Relaxed structures: P63/mmc Ti2GaN(0001) on Pm-3m Cu3Au(111)

3 cells of Ti2GaN(0001) on 1 of Cu3Au(111), with [01-10] along [10-1]; the film is strained by +1.6% and +1.6% in the plane and −0.9% along its normal. The learned potential PET-MAD placed the film on the substrate, for up to three pairs of terminations. DFT then relaxed up to 6 Å on each side of the interface, with the rest of the substrate held and the rest of the film rigid, and the same atoms of each slab alone.

The strained slab of P63/mmc Ti2GaN(0001) alone (6 Ga, 6 N and 12 Ti atoms), relaxed in r2SCAN+rVV10:
24
Lattice="5.2693 0 0 -2.6347 4.5633 0 0 0 24" pbc="T T F"
Ti 0.004 1.177 6.531
Ti 2.639 2.698 6.532
Ti 0.004 4.219 6.531
N 1.76 1.177 7.636
N -0.875 2.698 7.636
N 1.76 4.219 7.636
Ti 3.517 1.177 8.772
Ti 0.882 2.698 8.772
Ti -1.753 4.22 8.772
Ga 0.007 1.182 10.914
Ga 2.642 2.703 10.914
Ga 0.007 4.224 10.914
Ti 3.515 1.18 13.037
Ti 0.881 2.701 13.037
Ti -1.754 4.222 13.037
N 1.76 1.179 14.171
N -0.875 2.7 14.171
N 1.76 4.222 14.171
Ti 0.006 1.177 15.307
Ti 2.64 2.699 15.307
Ti 0.006 4.22 15.307
Ga 3.527 1.174 17.448
Ga 0.893 2.695 17.448
Ga -1.742 4.216 17.448

The interface (6 Au, 18 Cu, 6 Ga, 6 N and 12 Ti atoms), relaxed in r2SCAN+rVV10:
48
Lattice="5.2693 0 0 -2.6347 4.5633 0 0 0 38.4" pbc="T T F"
Au 2.637 1.525 7.312
Cu 0.002 1.471 7.426
Cu -1.36 3.833 7.426
Cu 1.362 3.831 7.427
Cu 1.331 0.769 9.51
Cu 3.94 0.771 9.512
Au 0.002 3.044 9.527
Cu 2.636 3.032 9.509
Au 0.001 0.002 11.646
Cu 2.635 0.004 11.648
Cu 1.32 2.282 11.649
Cu 3.948 2.281 11.647
Cu -0.008 1.543 13.784
Au 2.626 1.523 13.777
Cu -1.328 3.808 13.799
Cu 1.313 3.807 13.793
Cu 1.286 0.769 15.912
Cu 3.96 0.778 15.89
Cu 2.622 2.994 15.936
Au 0.001 3.071 15.963
Au 2.589 4.516 18.013
Cu 2.599 0.16 18.059
Cu -1.295 2.312 18.123
Cu 1.248 2.288 18.235
Ga 2.794 2.169 20.232
Ga 0.257 3.648 20.228
Ga 0.291 0.851 20.292
Ti 3.756 0.703 22.378
Ti 1.136 2.24 22.414
Ti -1.51 3.748 22.362
N 2.003 0.702 23.514
N -0.633 2.226 23.513
N 2.009 3.756 23.519
Ti 0.244 0.699 24.652
Ti 2.885 2.224 24.656
Ti 0.242 3.748 24.655
Ga 3.761 0.705 26.787
Ga 1.126 2.227 26.787
Ga -1.508 3.748 26.787
Ti 0.245 0.706 28.917
Ti 2.88 2.228 28.917
Ti 0.245 3.749 28.917
N 2 0.707 30.035
N -0.634 2.228 30.035
N 2 3.749 30.035
Ti 3.757 0.703 31.146
Ti 1.122 2.224 31.146
Ti -1.513 3.745 31.146

The strained slab of P63/mmc Ti2GaN(0001) alone (6 Ga, 6 N and 12 Ti atoms), relaxed in r2SCAN+rVV10:
24
Lattice="5.2693 0 0 -2.6347 4.5633 0 0 0 24" pbc="T T F"
Ga 0.25 0.699 6.542
Ga 2.887 2.225 6.542
Ga 0.255 3.749 6.542
Ti 3.765 0.707 8.674
Ti 1.13 2.227 8.671
Ti -1.504 3.749 8.673
N 2.008 0.706 9.831
N -0.626 2.227 9.832
N 2.009 3.748 9.831
Ti 0.249 0.7 10.958
Ti 2.883 2.221 10.957
Ti 0.249 3.742 10.958
Ga 3.765 0.702 13.087
Ga 1.13 2.223 13.087
Ga -1.504 3.745 13.087
Ti 0.249 0.703 15.217
Ti 2.884 2.224 15.217
Ti 0.249 3.746 15.217
N 2.004 0.704 16.334
N -0.63 2.225 16.334
N 2.004 3.746 16.334
Ti 3.76 0.7 17.446
Ti 1.126 2.221 17.446
Ti -1.509 3.742 17.446
